Relaxed structures from a DFT study of an O vacancy holding one H in amorphous Ga2O3

They can include metastable forms and reference structures, such as a clean host or a free molecule. Learned potentials proposed many of the starting structures, and made any amorphous part.

A periodic cell (Ga72HO107, charge -1), relaxed in HSE06:
180
Lattice="12.9577 0 0 0 12.9577 0 0 0 12.9577" pbc="T T T"
O 3.481 0.519 0.049
Ga 9.166 2.109 0.058
O 8.028 7.151 0.222
O 11.702 12.401 0.202
O 1.483 5.369 0.271
O 10.383 9.011 0.289
O 8.075 3.596 0.424
Ga 8.084 11.928 0.355
O 5.014 10.946 0.647
O 2.132 2.993 0.698
O 0.109 7.848 0.683
O 2.924 8.155 0.664
Ga 0.509 12.011 0.668
O 10.576 3.127 0.761
Ga 9.621 4.795 0.832
O 11.381 5.675 0.842
O 9.184 0.554 0.919
Ga 3.727 2.15 0.895
O 5.802 8.232 0.911
Ga 6.394 3.443 1.287
Ga 1.434 8.767 1.523
O 1.081 10.499 1.59
O 6.231 5.267 1.698
O 9.211 11.139 1.689
Ga 1.472 4.368 1.915
Ga 4.328 8.281 1.923
O 6.93 12.418 1.85
Ga 10.602 12.509 1.873
Ga 12.294 6.745 1.992
Ga 8.028 7.1 2.057
Ga 10.343 9.621 2.122
O 0.751 12.848 2.278
Ga 11.395 2.977 2.375
O 9.083 5.598 2.366
Ga 5.489 11.251 2.448
O 11.623 10.983 2.51
Ga 6.111 1.3 2.598
O 4.334 2.428 2.635
O 0.276 3.024 2.559
O 11.329 1.154 2.748
O 0.722 5.953 2.848
O 8.958 8.552 2.775
O 11.62 8.18 2.927
O 4.422 9.778 3.012
O 4.732 12.834 3.029
O 4.136 6.883 3.074
O 2.763 4.591 3.21
Ga 0.571 1.364 3.319
Ga 5.695 5.906 3.317
O 1.934 8.386 3.307
Ga 0.411 11.203 3.274
Ga 8.109 12.22 3.316
O 10.812 3.907 3.745
Ga 2.357 6.44 3.739
O 7.109 7.044 3.652
O 7.447 0.974 3.938
O 9.815 12.374 3.87
O 6.937 10.97 3.999
O 2.199 11.376 4.027
O 2.263 1.447 4.135
Ga 3.326 3.044 4.075
Ga 9.412 4.927 4.131
Ga 2.948 9.701 4.141
Ga 3.302 12.867 4.177
Ga 10.885 0.696 4.544
O 7.968 3.877 4.593
Ga 8.736 8.001 4.569
Ga 11.81 8.678 4.664
O 12.712 0.51 4.827
O 5.34 4.894 4.799
O 12.95 10.144 4.798
H 4.82 1.845 5.091
Ga 8.246 2.108 5.145
O 9.715 6.483 5.08
O 10.127 9.319 5.075
O 2.637 6.585 5.555
O 9.944 1.704 5.716
O 3.065 3.719 5.755
O 7.671 8.73 5.845
Ga 7.245 10.713 5.777
O 4.134 12.543 5.798
O 3.525 9.524 5.853
Ga 6.612 4.146 5.952
Ga 4.023 5.422 6.071
O 11.969 7.671 6.166
Ga 5.528 1.002 6.304
O 12.807 2.863 6.303
O 6.929 2.356 6.424
Ga 0.433 1.049 6.526
O 10.234 4.365 6.581
Ga 10.999 6.064 6.592
Ga 0.448 10.506 6.579
O 6.727 12.577 6.618
O 4.829 7.127 6.734
Ga 4.368 10.964 6.659
O 8.781 11.177 6.742
Ga 10.122 9.926 6.791
Ga 6.27 8.216 6.89
O 5.912 10.071 6.89
O 1.173 12.135 6.903
Ga 3.143 8.052 7.044
O 1.325 8.958 7.033
Ga 11.039 2.682 7.146
O 12.803 5.609 7.153
O 4.915 4.26 7.347
O 7.354 5.164 7.265
O 11.66 10.864 7.296
O 2.061 1.517 7.373
Ga 3.395 2.93 7.422
Ga 0.443 7.34 7.438
O 11.845 0.849 7.569
Ga 0.55 4 7.612
O 4.604 1.525 7.902
Ga 7.922 12.343 7.998
Ga 9.032 4.696 8.091
Ga 2.452 12.823 8.088
O 2.188 6.904 8.229
O 2.256 4.152 8.344
O 9.818 8.95 8.296
O 3.774 11.548 8.29
O 9.601 2.841 8.411
O 10.194 6.228 8.363
Ga 11.289 12.323 8.412
O 6.915 8.024 8.64
O 12.302 3.27 8.816
Ga 6.116 4.677 8.791
O 4.164 8.77 8.786
O 9.546 12.941 8.842
O 12.562 7.963 9.012
Ga 8.248 9.167 9.247
O 7.624 10.906 9.333
O 7.06 0.557 9.396
Ga 2.839 5.644 9.474
O 4.796 5.933 9.523
Ga 10.717 7.628 9.466
Ga 5.414 1.482 9.595
O 7.871 4.654 9.567
Ga 5.375 7.682 9.657
Ga 3.702 10.308 9.667
O 1.674 12.721 9.729
Ga 9.502 1.669 9.752
O 1.886 9.974 9.814
O 5.488 3.289 10.003
O 11.92 11.778 10.099
Ga 0.988 8.371 10.184
Ga 12.577 2.54 10.427
O 4.246 0.509 10.645
O 9.204 8.388 10.628
Ga 0.725 11.243 10.553
Ga 7.602 12.203 10.645
O 11.13 1.395 10.779
O 2.063 7.019 10.845
O 2.979 4.432 10.956
O 1.281 2.1 11.168
O 8.633 2.345 11.235
O 11.532 7.085 11.204
O 4.689 10.693 11.151
Ga 2.412 0.618 11.278
Ga 8.103 4.238 11.329
O 5.914 8.089 11.344
O 0.04 9.529 11.387
O 12.716 4.102 11.494
Ga 4.819 4.353 11.549
Ga 10.973 12.599 11.492
O 9.202 12.15 11.594
O 6.553 5.138 11.765
O 9.715 5.009 11.905
Ga 11.534 5.403 11.94
Ga 1.592 3.811 12.047
O 1.37 12.122 12.067
O 6.662 12.647 12.132
Ga 4.809 12.332 12.232
Ga 11.896 8.492 12.368
Ga 8.741 8.674 12.381
Ga 5.75 9.628 12.463
O 7.587 10.116 12.512
O 4.368 5.977 12.571
Ga 2.678 6.605 12.554
Ga 6.118 6.675 12.739
O 5.033 3.098 12.931

A periodic cell (Ga72HO107, charge +1), relaxed in r2SCAN:
180
Lattice="12.9577 0 0 0 12.9577 0 0 0 12.9577" pbc="T T T"
Ga 9.061 2.061 0.145
O 1.543 5.275 0.287
O 8.018 7.179 0.277
O 10.431 8.847 0.333
O 11.71 12.45 0.252
Ga 8.092 11.841 0.379
O 4.836 10.903 0.52
Ga 3.955 2.077 0.615
O 2.9 8.14 0.643
O 2.323 2.915 0.673
O 10.566 3.051 0.704
O 0.165 7.72 0.684
Ga 0.516 12.056 0.694
Ga 6.264 3.809 0.811
O 8.049 3.442 0.87
O 5.788 8.297 0.924
O 9.081 0.507 0.996
Ga 9.586 4.693 0.962
O 11.473 5.49 0.993
Ga 1.405 8.796 1.468
O 9.366 11.021 1.48
O 6.114 5.462 1.646
O 1.01 10.5 1.604
O 6.912 12.085 1.843
O 5.26 2.528 1.913
Ga 1.568 4.235 1.885
Ga 4.292 8.335 1.887
Ga 10.53 12.479 1.884
Ga 12.414 6.636 2.046
Ga 8.102 7.149 2.101
Ga 10.406 9.598 2.115
Ga 11.41 2.95 2.306
Ga 5.303 11.321 2.27
O 0.842 12.833 2.32
O 9.107 5.621 2.44
O 0.302 3.02 2.525
H 3.882 4.18 2.479
O 11.588 10.995 2.648
O 11.405 1.127 2.731
O 9.047 8.555 2.845
O 0.942 5.832 2.872
O 4.071 6.889 3.027
O 11.751 8.089 2.963
O 4.367 9.835 2.974
O 4.528 12.879 2.984
O 3.1 4.176 3.053
Ga 0.498 1.343 3.328
Ga 5.707 6.03 3.347
O 1.893 8.472 3.301
Ga 0.371 11.202 3.32
Ga 7.864 12.339 3.39
Ga 5.46 1.545 3.464
O 10.698 3.699 3.741
O 7.134 7.101 3.681
O 9.63 12.528 3.733
Ga 2.329 6.683 3.764
O 7.234 1.118 3.865
O 2.145 11.358 4.129
O 2.203 1.449 4.189
Ga 9.441 4.886 4.179
Ga 2.956 9.727 4.176
O 6.86 11.074 4.224
Ga 3.172 12.84 4.239
Ga 3.532 2.813 4.397
Ga 10.814 0.726 4.511
O 7.933 3.9 4.617
Ga 8.829 7.992 4.628
Ga 11.855 8.652 4.688
O 12.642 0.463 4.843
O 5.277 4.965 4.773
O 0.021 10.115 4.845
Ga 8.197 2.121 5.108
O 9.783 6.447 5.111
O 10.179 9.316 5.115
O 2.601 6.631 5.543
O 9.835 1.63 5.762
O 2.956 3.771 5.824
O 4.276 12.678 5.772
Ga 6.54 4.183 5.897
O 7.742 8.663 5.92
O 3.616 9.578 5.856
Ga 7.387 10.613 5.859
Ga 3.961 5.469 6.084
O 6.704 2.336 6.25
O 11.977 7.702 6.239
O 12.766 2.831 6.298
Ga 0.419 1.034 6.516
Ga 5.592 0.892 6.582
O 10.241 4.318 6.592
Ga 11.036 6.037 6.617
Ga 0.503 10.51 6.604
Ga 4.512 11.017 6.617
O 4.826 7.134 6.741
O 8.904 11.135 6.796
O 6.809 12.546 6.787
Ga 6.294 8.19 6.924
Ga 10.243 9.863 6.859
O 1.228 12.158 6.857
O 5.991 10.053 6.972
O 12.838 5.595 7.111
Ga 3.19 8.137 7.121
O 1.395 8.961 7.058
Ga 11.001 2.63 7.222
O 7.362 5.105 7.231
O 4.871 4.306 7.328
O 2.074 1.529 7.37
Ga 0.481 7.332 7.441
O 11.751 10.831 7.386
Ga 3.354 2.974 7.508
O 11.854 0.835 7.601
Ga 0.502 3.965 7.606
O 4.596 1.561 7.988
Ga 9.057 4.691 8.097
Ga 8.065 12.267 8.07
Ga 2.464 12.835 8.092
O 2.23 6.874 8.195
O 3.806 11.563 8.224
O 9.861 8.893 8.344
O 2.179 4.136 8.401
O 10.241 6.182 8.379
O 9.494 2.819 8.461
Ga 11.339 12.308 8.471
Ga 6.155 4.733 8.705
O 6.932 7.967 8.673
O 12.224 3.274 8.823
O 4.172 8.744 8.789
O 9.607 12.925 8.889
O 12.596 7.922 9.032
Ga 8.282 9.108 9.287
O 7.667 10.865 9.367
O 7.183 0.626 9.49
Ga 2.754 5.644 9.484
Ga 10.755 7.565 9.509
O 7.89 4.901 9.576
O 4.822 5.885 9.613
Ga 3.708 10.323 9.607
Ga 5.501 1.525 9.677
Ga 5.385 7.667 9.69
O 1.698 12.666 9.727
Ga 9.353 1.633 9.82
O 1.902 9.956 9.817
O 5.607 3.355 9.89
Ga 1.002 8.356 10.205
O 11.94 11.773 10.166
Ga 12.51 2.526 10.442
O 4.266 0.525 10.6
Ga 0.726 11.2 10.592
O 9.238 8.314 10.664
Ga 7.594 12.139 10.696
O 11.05 1.409 10.802
O 2.063 6.986 10.846
O 2.95 4.413 10.909
O 4.801 10.685 11.011
O 1.251 2.056 11.153
O 11.576 6.972 11.236
Ga 2.395 0.585 11.26
O 8.563 2.453 11.326
Ga 8.18 4.328 11.251
Ga 4.819 4.486 11.302
O 5.944 8.042 11.367
O 0.073 9.475 11.441
O 12.721 4.052 11.539
Ga 10.975 12.622 11.538
O 9.201 12.188 11.616
Ga 1.623 3.73 12.033
O 6.644 5.01 12.023
O 9.68 5.037 12.065
Ga 11.539 5.324 12.064
O 1.376 12.096 12.085
Ga 4.809 12.292 12.122
O 6.646 12.636 12.159
Ga 11.931 8.389 12.382
Ga 8.775 8.664 12.406
Ga 5.753 9.62 12.415
O 7.589 10.098 12.434
O 5.058 3.078 12.503
O 4.394 5.982 12.495
Ga 2.677 6.57 12.556
Ga 6.128 6.703 12.836
O 3.487 0.436 12.95

A periodic cell (Ga72HO107, charge +1), relaxed in HSE06:
180
Lattice="12.9577 0 0 0 12.9577 0 0 0 12.9577" pbc="T T T"
Ga 9.061 2.066 0.158
O 1.562 5.274 0.291
O 8.01 7.197 0.282
O 10.426 8.857 0.331
O 11.702 12.447 0.261
Ga 8.091 11.838 0.376
O 4.834 10.903 0.503
Ga 3.959 2.079 0.601
O 2.891 8.131 0.646
O 2.333 2.92 0.664
O 10.552 3.056 0.743
O 0.154 7.722 0.698
Ga 0.502 12.047 0.705
O 8.041 3.449 0.849
Ga 6.258 3.816 0.807
O 5.77 8.298 0.902
O 9.08 0.506 0.994
Ga 9.587 4.697 0.966
O 11.464 5.507 0.988
Ga 1.402 8.789 1.469
O 9.364 11.026 1.481
O 6.092 5.46 1.638
O 1.003 10.492 1.606
O 6.914 12.064 1.84
O 5.259 2.522 1.899
Ga 1.582 4.229 1.884
Ga 4.288 8.33 1.877
Ga 10.525 12.482 1.887
Ga 12.416 6.625 2.058
Ga 8.107 7.166 2.102
Ga 10.4 9.604 2.111
Ga 5.295 11.32 2.246
Ga 11.425 2.964 2.329
O 0.814 12.819 2.332
O 9.079 5.622 2.431
O 0.32 3.002 2.51
H 3.894 4.144 2.471
O 11.584 10.988 2.646
O 11.39 1.145 2.751
O 0.956 5.826 2.867
O 9.063 8.554 2.858
O 3.115 4.157 3.041
O 4.07 6.894 3.025
O 11.755 8.072 2.977
O 4.368 9.833 2.957
O 4.532 12.868 2.979
Ga 0.503 1.337 3.333
Ga 5.707 6.038 3.337
O 1.902 8.47 3.297
Ga 0.369 11.185 3.32
Ga 5.469 1.532 3.442
Ga 7.869 12.332 3.379
O 10.792 3.838 3.722
O 7.123 7.119 3.662
O 9.634 12.521 3.73
O 7.243 1.116 3.837
Ga 2.332 6.685 3.763
O 2.15 11.353 4.122
O 2.212 1.436 4.174
Ga 9.445 4.908 4.168
Ga 2.965 9.727 4.163
O 6.875 11.084 4.232
Ga 3.18 12.833 4.233
Ga 3.534 2.8 4.387
Ga 10.819 0.705 4.518
O 7.961 3.895 4.615
Ga 8.821 8.001 4.641
Ga 11.852 8.644 4.694
O 5.301 4.979 4.773
O 0.013 10.113 4.85
O 12.644 0.481 4.851
Ga 8.191 2.112 5.089
O 9.756 6.451 5.13
O 10.185 9.302 5.143
O 2.617 6.616 5.536
O 9.839 1.652 5.726
O 2.983 3.758 5.816
O 3.6 9.573 5.85
O 4.283 12.669 5.765
Ga 6.556 4.181 5.884
O 7.72 8.687 5.909
Ga 7.379 10.641 5.871
Ga 3.98 5.465 6.077
O 6.687 2.33 6.202
O 12.001 7.664 6.216
O 12.771 2.833 6.326
Ga 0.411 1.036 6.529
Ga 5.592 0.885 6.576
O 10.251 4.319 6.61
Ga 11.037 6.032 6.625
Ga 0.49 10.502 6.61
Ga 4.481 11.012 6.617
O 4.828 7.147 6.734
O 8.898 11.142 6.814
O 6.831 12.566 6.782
Ga 6.28 8.22 6.922
Ga 10.23 9.874 6.873
O 1.205 12.151 6.87
O 5.975 10.077 6.966
Ga 3.184 8.126 7.114
O 1.387 8.959 7.067
Ga 11.009 2.635 7.222
O 7.368 5.067 7.24
O 12.829 5.591 7.157
O 4.874 4.311 7.325
O 2.075 1.515 7.373
O 11.741 10.832 7.397
Ga 3.356 2.971 7.498
Ga 0.478 7.327 7.453
O 11.836 0.829 7.593
Ga 0.502 3.965 7.633
O 4.606 1.572 7.972
Ga 9.062 4.686 8.104
Ga 8.059 12.279 8.086
Ga 2.433 12.823 8.104
O 2.231 6.868 8.188
O 3.776 11.554 8.22
O 9.857 8.891 8.347
O 2.19 4.131 8.396
O 10.233 6.186 8.381
O 9.516 2.818 8.467
Ga 11.333 12.31 8.481
Ga 6.156 4.717 8.704
O 6.925 7.99 8.665
O 12.241 3.253 8.844
O 4.166 8.739 8.787
O 9.604 12.935 8.909
O 12.592 7.922 9.04
Ga 8.282 9.113 9.288
O 7.681 10.871 9.376
O 7.152 0.607 9.485
Ga 2.761 5.646 9.476
Ga 10.751 7.565 9.509
O 7.891 4.875 9.579
O 4.828 5.885 9.602
Ga 3.699 10.314 9.605
Ga 5.488 1.52 9.667
Ga 5.386 7.666 9.681
O 1.688 12.661 9.744
Ga 9.406 1.649 9.835
O 1.898 9.955 9.844
O 5.596 3.349 9.888
Ga 0.992 8.358 10.215
O 11.938 11.775 10.173
Ga 12.526 2.527 10.465
O 4.255 0.525 10.593
Ga 0.721 11.199 10.61
O 9.237 8.32 10.662
Ga 7.598 12.153 10.697
O 11.074 1.403 10.819
O 2.057 6.989 10.841
O 2.948 4.428 10.906
O 4.792 10.682 11.004
O 1.265 2.064 11.159
O 11.566 6.972 11.24
Ga 2.391 0.585 11.268
O 8.588 2.449 11.328
Ga 8.181 4.322 11.258
Ga 4.82 4.491 11.295
O 5.947 8.046 11.354
O 0.06 9.469 11.447
Ga 10.972 12.614 11.548
O 12.722 4.052 11.557
O 9.199 12.193 11.621
Ga 1.631 3.739 12.035
O 6.646 5.014 12.016
O 9.683 5.025 12.07
Ga 11.537 5.325 12.068
O 1.358 12.107 12.097
Ga 4.809 12.288 12.105
O 6.642 12.626 12.156
Ga 11.924 8.381 12.39
Ga 8.774 8.667 12.401
Ga 5.755 9.621 12.402
O 7.589 10.097 12.434
O 5.055 3.094 12.501
O 4.398 5.994 12.47
Ga 2.681 6.569 12.544
Ga 6.128 6.708 12.823
O 3.497 0.441 12.936

A periodic cell (Ga72HO107, charge +1), relaxed in r2SCAN:
180
Lattice="12.9577 0 0 0 12.9577 0 0 0 12.9577" pbc="T T T"
O 3.374 0.488 0.037
O 4.887 3.123 0.013
Ga 9.147 2.162 0.116
O 1.447 5.428 0.149
O 11.72 12.323 0.18
O 7.941 7.274 0.309
O 10.345 9.121 0.381
Ga 8.034 11.971 0.375
O 2.008 3.04 0.547
O 9.22 0.506 0.746
O 0.056 7.913 0.686
O 2.805 8.225 0.692
O 4.959 11.036 0.736
Ga 0.556 12.026 0.742
Ga 3.553 2.117 0.828
O 10.626 3.028 0.886
O 11.391 5.652 0.907
O 8.055 3.414 0.955
Ga 6.289 3.876 1.04
O 5.632 8.333 0.953
Ga 9.691 4.677 1.076
O 6.144 5.607 1.642
Ga 1.313 8.886 1.596
Ga 10.655 12.562 1.722
Ga 1.471 4.418 1.811
O 1.047 10.63 1.818
O 9.188 11.245 1.826
O 6.882 12.513 1.866
Ga 12.312 6.759 2
Ga 4.163 8.472 1.988
Ga 8.076 7.18 2.129
O 0.545 0.131 2.239
Ga 10.411 9.679 2.253
O 0.278 3.066 2.546
O 9.085 5.671 2.459
O 3.107 1.881 2.646
Ga 11.391 2.742 2.57
O 5.606 2.82 2.583
Ga 5.418 11.313 2.567
O 11.549 11.135 2.708
Ga 6.238 1.103 2.8
O 0.8 5.96 2.778
O 9.009 8.621 2.879
O 10.869 1 2.955
Ga 1.272 1.616 2.963
O 2.942 4.609 2.991
O 11.693 8.216 2.961
O 4.238 9.947 3.093
O 4.13 7.059 3.157
O 4.806 0.008 3.26
Ga 5.686 6.13 3.339
O 1.915 8.443 3.338
Ga 8.223 12.08 3.31
Ga 0.275 11.621 3.595
O 7.812 1.011 3.708
Ga 4.048 3.301 3.669
O 10.861 4.006 3.68
Ga 2.39 6.471 3.668
O 7.165 7.082 3.752
O 6.853 11.007 3.986
O 2.199 11.75 4.11
Ga 9.445 4.937 4.196
Ga 2.694 9.951 4.18
Ga 3.325 0.342 4.369
H 1.69 1.214 4.506
O 7.988 3.895 4.617
O 5.194 4.87 4.647
O 9.478 11.936 4.602
Ga 10.727 0.269 4.712
Ga 8.884 8.005 4.658
Ga 12.016 8.633 4.71
O 0.241 10.074 4.865
O 12.525 12.882 4.921
Ga 8.343 2.11 5.067
O 3.872 2.273 5.224
O 9.753 6.449 5.198
O 10.319 9.215 5.187
O 2.508 6.247 5.461
Ga 7.391 10.775 5.75
O 9.951 1.618 5.75
Ga 6.506 4.082 5.813
O 7.758 8.778 5.846
O 3.364 9.678 5.896
O 4.274 12.672 5.871
O 6.7 2.245 5.994
Ga 4.079 5.693 6.117
O 12.176 7.484 6.11
O 12.796 2.665 6.207
Ga 0.364 0.83 6.418
Ga 5.618 0.862 6.499
O 10.243 4.264 6.589
Ga 11.084 5.948 6.619
O 4.81 7.324 6.637
Ga 4.372 11.016 6.638
O 6.951 12.587 6.646
Ga 0.488 10.417 6.697
O 5.932 10.149 6.792
Ga 6.327 8.337 6.869
Ga 10.203 9.818 6.888
O 8.783 10.94 7.01
O 1.204 12.047 6.973
Ga 3.449 2.759 7.137
O 4.787 4.266 7.104
O 2.079 1.421 7.231
Ga 11.003 2.548 7.157
O 7.285 4.921 7.246
O 12.832 5.432 7.242
O 1.351 8.885 7.245
Ga 3.176 8.287 7.256
Ga 0.553 7.15 7.441
O 11.72 10.754 7.419
Ga 0.551 3.77 7.543
O 11.817 0.741 7.55
O 4.71 1.568 7.957
O 2.329 4.012 8.045
Ga 9.044 4.638 8.094
O 2.367 6.749 8.06
Ga 8.01 12.245 8.096
Ga 2.436 12.809 8.126
O 3.821 11.581 8.315
O 9.482 2.788 8.448
O 10.223 6.137 8.369
O 9.869 8.845 8.402
Ga 11.288 12.26 8.463
O 6.913 8.042 8.62
O 12.25 3.114 8.747
Ga 6.125 4.673 8.742
O 4.181 8.816 8.84
O 9.561 12.899 8.919
O 12.619 7.765 9.021
Ga 2.884 5.534 9.34
Ga 8.268 9.162 9.301
O 4.849 5.921 9.448
O 7.506 10.868 9.406
O 7.141 0.629 9.479
Ga 10.757 7.533 9.484
O 7.86 4.885 9.592
Ga 5.443 1.508 9.683
Ga 5.412 7.691 9.694
Ga 3.682 10.37 9.722
Ga 9.296 1.635 9.817
O 1.661 12.701 9.754
O 1.878 9.981 9.853
O 5.53 3.349 9.998
Ga 0.955 8.367 10.198
O 11.91 11.803 10.156
Ga 12.436 2.494 10.425
Ga 0.685 11.224 10.605
O 4.229 0.56 10.673
O 9.134 8.408 10.73
Ga 7.53 12.157 10.708
O 2.942 4.36 10.8
O 2.109 7.043 10.757
O 10.962 1.412 10.859
O 1.184 2.104 11.105
O 4.669 10.722 11.212
Ga 2.338 0.633 11.272
O 8.51 2.464 11.326
Ga 8.11 4.337 11.29
O 11.422 7.081 11.263
O 12.604 4.126 11.405
O 5.919 8.098 11.387
O 12.92 9.508 11.355
Ga 4.748 4.372 11.504
Ga 10.891 12.59 11.511
O 9.156 12.008 11.589
Ga 1.486 3.87 11.914
Ga 11.451 5.398 12.013
O 6.56 4.948 12.096
O 9.632 4.946 12.13
O 1.357 12.097 12.101
O 6.61 12.726 12.164
Ga 4.763 12.36 12.276
O 4.329 6.012 12.445
Ga 11.802 8.529 12.39
Ga 2.634 6.715 12.514
Ga 8.692 8.769 12.457
Ga 5.679 9.672 12.544
O 7.508 10.188 12.643
Ga 6.053 6.742 12.866

A periodic cell (Ga72HO107, charge +1), relaxed in HSE06:
180
Lattice="12.9577 0 0 0 12.9577 0 0 0 12.9577" pbc="T T T"
O 3.382 0.496 0.016
O 4.884 3.134 0.007
Ga 9.145 2.162 0.124
O 1.467 5.43 0.155
O 11.713 12.333 0.186
O 7.935 7.288 0.315
O 10.344 9.118 0.385
Ga 8.028 11.975 0.381
O 2.01 3.048 0.538
O 0.049 7.922 0.704
O 2.803 8.219 0.706
O 4.962 11.037 0.73
Ga 0.543 12.017 0.748
O 9.209 0.511 0.761
Ga 3.551 2.122 0.807
O 10.618 3.031 0.894
O 8.049 3.422 0.929
O 11.392 5.66 0.908
O 5.622 8.332 0.937
Ga 6.285 3.874 1.035
Ga 9.695 4.679 1.074
O 6.13 5.6 1.63
Ga 1.317 8.883 1.605
Ga 10.648 12.563 1.726
Ga 1.485 4.418 1.812
O 1.039 10.623 1.815
O 9.184 11.251 1.83
O 6.874 12.508 1.872
Ga 12.318 6.756 2.009
Ga 4.168 8.466 1.984
Ga 8.092 7.188 2.129
O 0.562 0.117 2.243
Ga 10.412 9.68 2.253
O 0.294 3.058 2.544
O 9.073 5.664 2.451
O 3.114 1.888 2.617
O 5.609 2.809 2.575
Ga 11.406 2.75 2.567
Ga 5.417 11.317 2.559
O 11.551 11.133 2.696
Ga 6.233 1.094 2.808
O 0.813 5.96 2.775
O 10.889 1.009 2.945
Ga 1.292 1.606 2.938
O 9.021 8.619 2.889
O 2.949 4.604 2.995
O 11.69 8.204 2.974
O 4.253 9.941 3.087
O 4.134 7.055 3.151
O 4.798 0.004 3.263
Ga 5.691 6.129 3.325
O 1.925 8.446 3.344
Ga 8.226 12.079 3.316
Ga 0.275 11.611 3.599
O 7.812 1.009 3.7
Ga 4.047 3.285 3.653
O 10.866 4.024 3.657
Ga 2.397 6.467 3.671
O 7.164 7.089 3.732
O 6.854 11.021 3.997
O 2.2 11.723 4.118
Ga 9.448 4.94 4.188
Ga 2.72 9.938 4.18
Ga 3.323 0.317 4.38
H 1.722 1.195 4.49
O 8.006 3.89 4.628
O 5.222 4.878 4.643
O 9.501 11.955 4.585
Ga 10.742 0.286 4.701
Ga 8.87 8.004 4.667
Ga 11.994 8.627 4.721
O 0.203 10.074 4.875
O 12.538 12.895 4.914
Ga 8.345 2.104 5.056
O 3.866 2.275 5.212
O 9.74 6.445 5.197
O 10.303 9.2 5.212
O 2.535 6.241 5.458
O 9.959 1.63 5.734
Ga 6.515 4.07 5.812
O 7.726 8.778 5.836
Ga 7.371 10.774 5.759
O 3.364 9.669 5.903
O 4.281 12.664 5.874
O 6.693 2.232 5.961
Ga 4.111 5.693 6.092
O 12.171 7.473 6.113
O 12.8 2.664 6.216
Ga 0.36 0.829 6.422
Ga 5.624 0.856 6.502
O 10.254 4.268 6.601
Ga 11.08 5.95 6.626
O 4.806 7.326 6.647
Ga 0.47 10.412 6.697
Ga 4.356 11.014 6.651
O 6.95 12.586 6.659
O 5.918 10.157 6.803
Ga 6.312 8.349 6.881
Ga 10.188 9.825 6.901
O 8.771 10.946 7.002
O 1.181 12.04 6.984
Ga 3.452 2.749 7.114
O 4.788 4.265 7.089
O 2.084 1.403 7.219
Ga 11.01 2.55 7.15
O 1.343 8.883 7.241
O 7.29 4.883 7.257
O 12.829 5.438 7.256
Ga 3.165 8.273 7.261
O 11.705 10.756 7.43
O 11.809 0.739 7.544
Ga 0.549 3.778 7.54
Ga 0.536 7.158 7.461
O 4.718 1.578 7.946
O 2.334 4.002 8.024
Ga 9.052 4.631 8.099
O 2.346 6.753 8.079
Ga 8.008 12.244 8.105
Ga 2.41 12.799 8.134
O 3.792 11.572 8.318
O 10.218 6.142 8.372
O 9.854 8.845 8.407
O 9.507 2.789 8.451
Ga 11.285 12.265 8.467
O 6.9 8.056 8.627
Ga 6.135 4.661 8.747
O 12.273 3.103 8.75
O 4.169 8.811 8.844
O 9.558 12.907 8.926
O 12.608 7.782 9.033
Ga 2.901 5.5 9.298
Ga 8.26 9.161 9.313
O 4.853 5.916 9.427
O 7.529 10.875 9.419
O 7.12 0.618 9.476
Ga 10.75 7.538 9.486
O 7.868 4.865 9.596
Ga 5.434 1.504 9.675
Ga 5.402 7.686 9.694
Ga 3.669 10.361 9.727
Ga 9.34 1.646 9.823
O 1.649 12.705 9.763
O 1.867 9.987 9.87
O 5.522 3.346 9.995
Ga 0.945 8.375 10.216
O 11.906 11.806 10.159
Ga 12.455 2.504 10.431
Ga 0.679 11.229 10.619
O 4.223 0.558 10.663
O 9.132 8.413 10.735
Ga 7.538 12.175 10.709
O 2.94 4.378 10.789
O 2.095 7.07 10.779
O 10.989 1.411 10.856
O 1.199 2.117 11.105
O 4.658 10.716 11.213
Ga 2.335 0.637 11.272
O 8.539 2.463 11.324
Ga 8.116 4.333 11.298
O 11.416 7.084 11.267
O 12.608 4.135 11.41
O 5.917 8.098 11.381
O 12.906 9.515 11.366
Ga 4.749 4.378 11.499
Ga 10.895 12.593 11.514
O 9.156 12.038 11.597
Ga 1.491 3.886 11.912
Ga 11.452 5.403 12.017
O 9.636 4.947 12.134
O 6.561 4.951 12.084
O 1.339 12.113 12.108
O 6.606 12.717 12.164
Ga 4.761 12.354 12.267
O 4.333 6.019 12.426
Ga 11.802 8.525 12.399
Ga 2.64 6.723 12.509
Ga 8.692 8.773 12.46
Ga 5.684 9.674 12.539
O 7.511 10.191 12.644
Ga 6.053 6.742 12.86
